Relaxed structures: Pnma Ir3Si4(100) on Fddd TiSi2(111)

2 cells of Ir3Si4(100) on 2 of TiSi2(111), with [001] along [01-1]; the film is strained by +4.0% and +1.2% in the plane and −1.2% along its normal. The learned potential PET-MAD placed the film on the substrate, for up to three pairs of terminations. DFT then relaxed up to 6 Å on each side of the interface, with the rest of the substrate held and the rest of the film rigid, and the same atoms of each slab alone.

The interface (24 Ir, 64 Si and 16 Ti atoms), relaxed in r2SCAN+rVV10:
104
Lattice="-3.557 4.729 0 -5.956 -4.729 0 0 0 46.08" pbc="T T F"
Si -7.118 -0.76 6.762
Si -2.362 -0.76 6.762
Si -5.821 -2.696 7.34
Si -4.622 2.034 7.34
Ti -4.694 -0.42 7.685
Ti -3.495 4.309 7.685
Ti -7.077 1.538 8.485
Ti -2.32 1.538 8.485
Si -7.031 -0.974 9.097
Si -2.275 -0.974 9.097
Si -5.867 -3.79 9.827
Si -4.668 0.939 9.827
Si -4.738 -1.561 10.099
Si -3.538 3.168 10.099
Si -7.139 0.414 11.073
Si -2.383 0.414 11.073
Ti -7.081 -2.147 11.383
Ti -5.882 2.582 11.383
Ti -4.715 -0.218 12.29
Ti -3.515 4.511 12.29
Si -4.694 -2.74 12.614
Si -3.495 1.989 12.614
Si -7.072 -0.826 13.543
Si -2.316 -0.826 13.543
Si -5.935 1.402 13.824
Si -1.179 1.402 13.824
Si -4.756 -1.414 14.753
Si -3.557 3.315 14.753
Ti -8.293 0.793 15.077
Ti -3.536 0.793 15.077
Ti -7.123 -2.032 16.008
Ti -5.921 2.704 16.024
Si -5.906 0.175 16.333
Si -1.137 0.186 16.3
Si -3.489 2.091 17.25
Si -4.698 -2.617 17.298
Si -8.336 -0.401 17.52
Si -3.62 -0.379 17.52
Si -5.9 1.466 18.434
Si -1.138 1.476 18.425
Ti -4.751 3.693 18.76
Ti -5.943 -0.984 18.896
Ti -4.854 -3.848 19.718
Ti -3.574 0.911 19.724
Si -8.183 -1.701 19.85
Si -3.605 -1.583 19.852
Si -6.301 1.214 21.034
Si -4.109 3.956 21.143
Si -4.869 -0.675 21.784
Si -2.054 1.614 21.89
Ir -7.377 -0.71 22.036
Ir -4.431 1.75 22.322
Ir -3.751 -2.239 23.23
Ir -0.701 0.083 23.308
Si -6.176 -2.243 23.572
Si -3.198 0.114 23.671
Si -7.759 -0.169 24.35
Si -4.815 2.2 24.543
Si -4.385 -1.524 25.369
Si -1.409 0.89 25.422
Ir -6.654 -1.659 25.937
Ir -3.67 0.654 25.998
Ir -6.603 1.345 25.982
Ir -3.603 3.757 25.994
Si -5.292 -3.499 26.991
Si -2.3 -1.182 26.996
Si -5.571 0.021 27.743
Si -2.593 2.385 27.743
Ir -6.292 -2.159 28.746
Ir -3.314 0.205 28.746
Ir -6.96 1.843 28.795
Ir -3.982 4.207 28.795
Si -7.675 -0.328 29.339
Si -4.697 2.037 29.339
Si -4.503 -1.347 30.312
Si -1.525 1.018 30.312
Si -6.455 1.231 31.12
Si -3.477 3.596 31.12
Ir -6.962 -1.211 31.441
Ir -3.984 1.153 31.441
Ir -4.084 -1.94 32.614
Ir -1.106 0.425 32.614
Si -8.152 0.35 32.938
Si -5.174 2.714 32.938
Si -6.539 -1.784 33.744
Si -3.561 0.58 33.744
Si -6.944 1.912 34.729
Si -3.966 4.276 34.729
Ir -4.754 -0.946 35.267
Ir -7.66 -0.263 35.277
Ir -1.776 1.419 35.267
Ir -4.682 2.102 35.277
Si -5.48 -3.143 36.32
Si -2.502 -0.778 36.32
Si -5.743 0.361 37.066
Si -2.765 2.725 37.066
Ir -4.37 -1.489 38.017
Ir -1.392 0.875 38.017
Ir -7.989 0.174 38.093
Ir -5.011 2.539 38.093
Si -6.611 -1.697 38.629
Si -3.633 0.668 38.629
Si -6.821 1.752 39.446
Si -3.843 4.117 39.446

The strained slab of Pnma Ir3Si4(100) alone (24 Ir and 32 Si atoms), relaxed in r2SCAN+rVV10:
56
Lattice="-3.557 4.729 0 -5.956 -4.729 0 0 0 30.72" pbc="T T F"
Si -4.742 -0.946 6.502
Si -2.134 1.889 6.77
Ir -7.039 -0.715 6.946
Ir -4.428 1.343 6.954
Ir -3.598 -2.422 7.995
Ir -0.774 0.19 7.983
Si -6.023 -2.32 8.296
Si -3.111 -0.043 8.296
Si -7.727 -0.17 9.083
Si -4.734 2.176 9.094
Si -4.288 -1.56 10.061
Si -1.332 0.834 10.087
Ir -6.561 -1.718 10.628
Ir -3.596 0.627 10.632
Ir -6.502 1.318 10.695
Ir -3.52 3.682 10.656
Si -5.202 -3.57 11.652
Si -2.22 -1.211 11.653
Si -5.482 -0.038 12.417
Si -2.504 2.327 12.417
Ir -6.203 -2.217 13.42
Ir -3.225 0.147 13.42
Ir -6.872 1.784 13.469
Ir -3.894 4.149 13.469
Si -7.587 -0.386 14.013
Si -4.609 1.978 14.013
Si -4.415 -1.405 14.986
Si -1.437 0.96 14.986
Si -6.367 1.173 15.794
Si -3.389 3.538 15.794
Ir -6.873 -1.269 16.115
Ir -3.896 1.095 16.115
Ir -3.996 -1.998 17.288
Ir -1.018 0.367 17.288
Si -8.063 0.291 17.612
Si -5.085 2.656 17.612
Si -6.451 -1.843 18.418
Si -3.473 0.522 18.418
Si -6.855 1.854 19.403
Si -3.877 4.218 19.403
Ir -4.666 -1.004 19.941
Ir -1.688 1.361 19.941
Ir -7.572 -0.321 19.951
Ir -4.594 2.044 19.951
Si -5.392 -3.201 20.994
Si -2.414 -0.836 20.994
Si -5.655 0.303 21.74
Si -2.677 2.667 21.74
Ir -4.281 -1.547 22.691
Ir -1.303 0.817 22.691
Ir -7.901 0.116 22.767
Ir -4.923 2.481 22.767
Si -6.523 -1.755 23.303
Si -3.545 0.61 23.303
Si -6.733 1.694 24.119
Si -3.755 4.058 24.119

The interface (24 Ir, 64 Si and 16 Ti atoms), relaxed in r2SCAN+rVV10:
104
Lattice="-3.557 4.729 0 -5.956 -4.729 0 0 0 46.08" pbc="T T F"
Si -7.118 -0.76 6.873
Si -2.362 -0.76 6.873
Si -5.821 -2.696 7.451
Si -4.622 2.034 7.451
Ti -4.694 -0.42 7.796
Ti -3.495 4.309 7.796
Ti -7.077 1.538 8.596
Ti -2.32 1.538 8.596
Si -7.031 -0.974 9.207
Si -2.275 -0.974 9.207
Si -5.867 -3.79 9.938
Si -4.668 0.939 9.938
Si -4.738 -1.561 10.21
Si -3.538 3.168 10.21
Si -7.139 0.414 11.184
Si -2.383 0.414 11.184
Ti -7.081 -2.147 11.494
Ti -5.882 2.582 11.494
Ti -4.715 -0.218 12.4
Ti -3.515 4.511 12.4
Si -4.694 -2.74 12.724
Si -3.495 1.989 12.724
Si -7.072 -0.826 13.654
Si -2.316 -0.826 13.654
Si -5.935 1.402 13.934
Si -1.179 1.402 13.934
Si -4.756 -1.414 14.863
Si -3.557 3.315 14.863
Ti -8.293 0.793 15.188
Ti -3.536 0.793 15.188
Ti -7.114 -2.018 16.127
Ti -5.922 2.727 16.099
Si -5.89 0.2 16.423
Si -1.15 0.187 16.444
Si -4.688 -2.62 17.367
Si -3.553 2.1 17.383
Si -8.365 -0.398 17.614
Si -3.574 -0.423 17.713
Si -5.993 1.541 18.479
Si -1.193 1.521 18.577
Ti -5.944 -1.014 18.811
Ti -4.743 3.755 18.967
Ti -8.361 0.901 19.823
Ti -3.648 0.891 19.891
Si -2.426 3.131 20.005
Si -6 0.622 20.76
Si -1.283 0.732 21.021
Si -4.604 -1.512 21.064
Si -4.734 2.563 21.38
Si -7.789 -0.363 22.011
Ir -2.733 -0.785 22.604
Ir -2.634 2.165 22.609
Ir -5.636 -3.278 22.759
Ir -5.582 -0.318 22.983
Si -6.869 1.728 23.275
Si -4.016 4.04 23.355
Si -6.84 -1.835 24.298
Si -3.791 0.728 24.28
Si -5.072 -3.796 25.116
Si -2.17 -1.369 25.091
Ir -3.212 3.2 25.417
Ir -6.167 1.012 25.467
Ir -6.336 -2.23 26.598
Ir -3.33 0.181 26.576
Si -3.854 -2.251 26.941
Si -0.854 0.073 26.924
Si -5.792 0.33 27.729
Si -2.814 2.695 27.729
Si -5.604 -3.06 28.703
Si -2.626 -0.696 28.703
Ir -6.899 1.861 29.248
Ir -3.921 4.226 29.248
Ir -6.982 -1.227 29.296
Ir -4.004 1.137 29.296
Si -4.728 -1.043 30.301
Si -1.75 1.322 30.301
Si -7.993 0.14 31.045
Si -5.015 2.505 31.045
Ir -3.715 -2.409 32.048
Ir -0.737 -0.044 32.048
Ir -6.603 -1.682 32.097
Ir -3.625 0.683 32.097
Si -5.889 0.489 32.641
Si -2.911 2.854 32.641
Si -5.503 -3.221 33.614
Si -2.526 -0.857 33.614
Si -7.109 -1.07 34.422
Si -4.131 1.294 34.422
Ir -6.609 1.361 34.74
Ir -3.631 3.725 34.74
Ir -5.943 -2.582 35.908
Ir -2.965 -0.218 35.908
Si -5.408 -0.201 36.263
Si -2.43 2.164 36.263
Si -7.026 1.951 37.01
Si -4.048 4.315 37.01
Si -6.664 -1.744 38.14
Si -3.686 0.621 38.14
Ir -5.237 -3.633 38.494
Ir -2.259 -1.268 38.494
Ir -5.939 0.406 38.525
Ir -2.961 2.77 38.525
Si -4.447 -1.531 39.355
Si -1.469 0.833 39.355

The strained slab of Pnma Ir3Si4(100) alone (24 Ir and 32 Si atoms), relaxed in r2SCAN+rVV10:
56
Lattice="-3.557 4.729 0 -5.956 -4.729 0 0 0 30.72" pbc="T T F"
Si -7.329 -0.309 6.707
Si -4.351 2.055 6.707
Ir -5.257 -3.129 7.54
Ir -2.28 -0.764 7.54
Ir -5.127 -0.055 7.573
Ir -2.149 2.309 7.573
Si -6.57 1.826 7.88
Si -3.592 4.19 7.88
Si -6.355 -1.551 9.021
Si -3.377 0.814 9.021
Si -4.749 -3.727 9.789
Si -1.771 -1.363 9.789
Ir -5.87 0.979 10.132
Ir -2.892 3.344 10.132
Ir -5.955 -2.144 11.28
Ir -2.977 0.221 11.28
Si -3.489 -2.208 11.611
Si -0.511 0.157 11.611
Si -5.437 0.379 12.414
Si -2.459 2.744 12.414
Si -5.249 -3.011 13.389
Si -2.271 -0.647 13.389
Ir -6.544 1.91 13.933
Ir -3.566 4.275 13.933
Ir -6.628 -1.178 13.982
Ir -3.65 1.186 13.982
Si -4.373 -0.994 14.986
Si -1.395 1.371 14.986
Si -7.639 0.189 15.73
Si -4.661 2.554 15.73
Ir -3.361 -2.36 16.733
Ir -0.383 0.005 16.733
Ir -6.249 -1.633 16.782
Ir -3.271 0.732 16.782
Si -5.534 0.538 17.326
Si -2.556 2.903 17.326
Si -5.149 -3.173 18.299
Si -2.171 -0.808 18.299
Si -6.754 -1.022 19.107
Si -3.776 1.343 19.107
Ir -6.254 1.41 19.425
Ir -3.276 3.774 19.425
Ir -5.589 -2.533 20.594
Ir -2.611 -0.169 20.594
Si -5.054 -0.152 20.948
Si -2.076 2.213 20.948
Si -6.672 2 21.695
Si -3.694 4.364 21.695
Si -6.309 -1.695 22.825
Si -3.331 0.67 22.825
Ir -4.883 -3.584 23.179
Ir -1.905 -1.219 23.179
Ir -5.584 0.455 23.21
Ir -2.606 2.819 23.21
Si -4.093 -1.483 24.04
Si -1.115 0.882 24.04

The interface (24 Ir, 64 Si and 16 Ti atoms), relaxed in r2SCAN+rVV10:
104
Lattice="-3.557 4.729 0 -5.956 -4.729 0 0 0 46.08" pbc="T T F"
Si -7.118 -0.76 6.796
Si -2.362 -0.76 6.796
Si -5.821 -2.696 7.375
Si -4.622 2.034 7.375
Ti -4.694 -0.42 7.719
Ti -3.495 4.309 7.719
Ti -7.077 1.538 8.52
Ti -2.32 1.538 8.52
Si -7.031 -0.974 9.131
Si -2.275 -0.974 9.131
Si -5.867 -3.79 9.861
Si -4.668 0.939 9.861
Si -4.738 -1.561 10.133
Si -3.538 3.168 10.133
Si -7.139 0.414 11.107
Si -2.383 0.414 11.107
Ti -7.081 -2.147 11.417
Ti -5.882 2.582 11.417
Ti -4.715 -0.218 12.324
Ti -3.515 4.511 12.324
Si -4.694 -2.74 12.648
Si -3.495 1.989 12.648
Si -7.072 -0.826 13.577
Si -2.316 -0.826 13.577
Si -5.935 1.402 13.858
Si -1.179 1.402 13.858
Si -4.756 -1.414 14.787
Si -3.557 3.315 14.787
Ti -8.293 0.793 15.111
Ti -3.536 0.793 15.111
Ti -7.118 -2.042 16.024
Ti -5.911 2.718 16.062
Si -5.878 0.185 16.382
Si -1.174 0.194 16.351
Si -4.651 -2.598 17.255
Si -3.572 2.107 17.319
Si -8.331 -0.433 17.486
Si -3.551 -0.366 17.674
Si -5.967 1.485 18.529
Si -1.152 1.487 18.453
Ti -5.909 -1.032 18.775
Ti -4.787 3.716 19.013
Ti -8.326 0.912 19.548
Si -2.374 3.085 19.763
Ti -3.622 0.93 19.96
Si -3.646 -1.664 20.481
Si -0.864 0.624 20.938
Si -6.698 -0.484 20.999
Si -4.936 3.074 21.549
Si -4.632 -3.672 21.977
Si -4.6 -0.292 22.451
Si -1.866 2.095 22.5
Ir -3.324 -2.155 23.222
Ir -6.898 -0.534 23.312
Ir -0.456 0.131 23.349
Ir -4.037 1.825 23.274
Si -5.609 -2.418 24.259
Si -2.68 0.012 24.262
Si -5.899 1.138 25.02
Si -2.925 3.485 25.029
Ir -6.634 -1.069 26.046
Ir -3.669 1.301 26.045
Ir -3.738 -1.775 26.058
Ir -0.753 0.6 26.103
Si -7.998 0.781 26.608
Si -5.032 3.158 26.61
Si -4.843 -0.236 27.592
Si -1.865 2.129 27.592
Si -3.237 -2.387 28.4
Si -0.26 -0.022 28.4
Ir -7.301 -0.1 28.721
Ir -4.323 2.264 28.721
Ir -4.424 -0.829 29.894
Ir -1.446 1.535 29.894
Si -4.934 -3.269 30.218
Si -1.956 -0.904 30.218
Si -6.878 -0.674 31.024
Si -3.9 1.691 31.024
Si -3.715 -1.703 32.001
Si -0.737 0.661 32.001
Ir -7.986 0.853 32.544
Ir -5.008 3.217 32.544
Ir -5.086 0.135 32.592
Ir -2.108 2.499 32.592
Si -5.813 -2.044 33.595
Si -2.835 0.32 33.595
Si -6.103 1.502 34.338
Si -3.125 3.866 34.338
Ir -4.798 -3.394 35.338
Ir -1.82 -1.03 35.338
Ir -4.721 -0.36 35.376
Ir -1.743 2.005 35.376
Si -6.992 -0.537 35.919
Si -4.014 1.828 35.919
Si -3.57 -1.911 36.895
Si -0.592 0.453 36.895
Si -5.237 0.285 37.695
Si -2.259 2.649 37.695
Ir -7.627 0.221 38.021
Ir -4.649 2.586 38.021
Ir -4.051 -1.219 39.049
Ir -1.073 1.146 39.049
Si -6.372 -1.349 39.359
Si -3.394 1.016 39.359

The strained slab of Pnma Ir3Si4(100) alone (24 Ir and 32 Si atoms), relaxed in r2SCAN+rVV10:
56
Lattice="-3.557 4.729 0 -5.956 -4.729 0 0 0 30.72" pbc="T T F"
Si -8.152 0.943 6.636
Si -5.174 3.308 6.636
Si -4.787 -0.359 7.41
Si -1.809 2.006 7.41
Ir -3.415 -2.224 7.996
Ir -7.029 -0.568 8.043
Ir -0.437 0.141 7.996
Ir -4.05 1.796 8.043
Si -5.671 -2.404 8.992
Si -2.693 -0.04 8.992
Si -5.935 1.093 9.738
Si -2.957 3.457 9.738
Ir -3.749 -1.807 10.807
Ir -6.663 -1.109 10.787
Ir -0.771 0.558 10.807
Ir -3.685 1.255 10.787
Si -8.021 0.749 11.347
Si -5.043 3.114 11.347
Si -4.869 -0.272 12.326
Si -1.891 2.092 12.326
Si -3.264 -2.423 13.134
Si -0.286 -0.059 13.134
Ir -7.328 -0.137 13.455
Ir -4.35 2.228 13.455
Ir -4.451 -0.865 14.628
Ir -1.473 1.499 14.628
Si -4.961 -3.305 14.951
Si -1.983 -0.94 14.951
Si -6.905 -0.71 15.758
Si -3.927 1.655 15.758
Si -3.741 -1.739 16.734
Si -0.763 0.625 16.734
Ir -5.112 0.098 17.326
Ir -8.013 0.817 17.278
Ir -2.134 2.463 17.326
Ir -5.035 3.181 17.278
Si -5.84 -2.08 18.329
Si -2.862 0.284 18.329
Si -6.13 1.466 19.072
Si -3.152 3.83 19.072
Ir -4.824 -3.43 20.071
Ir -1.846 -1.066 20.071
Ir -4.747 -0.396 20.109
Ir -1.77 1.969 20.109
Si -7.019 -0.573 20.652
Si -4.041 1.792 20.652
Si -3.596 -1.948 21.628
Si -0.619 0.417 21.628
Si -5.263 0.248 22.429
Si -2.285 2.613 22.429
Ir -7.654 0.185 22.755
Ir -4.676 2.55 22.755
Ir -4.078 -1.255 23.783
Ir -1.1 1.11 23.783
Si -6.398 -1.385 24.093
Si -3.42 0.98 24.093
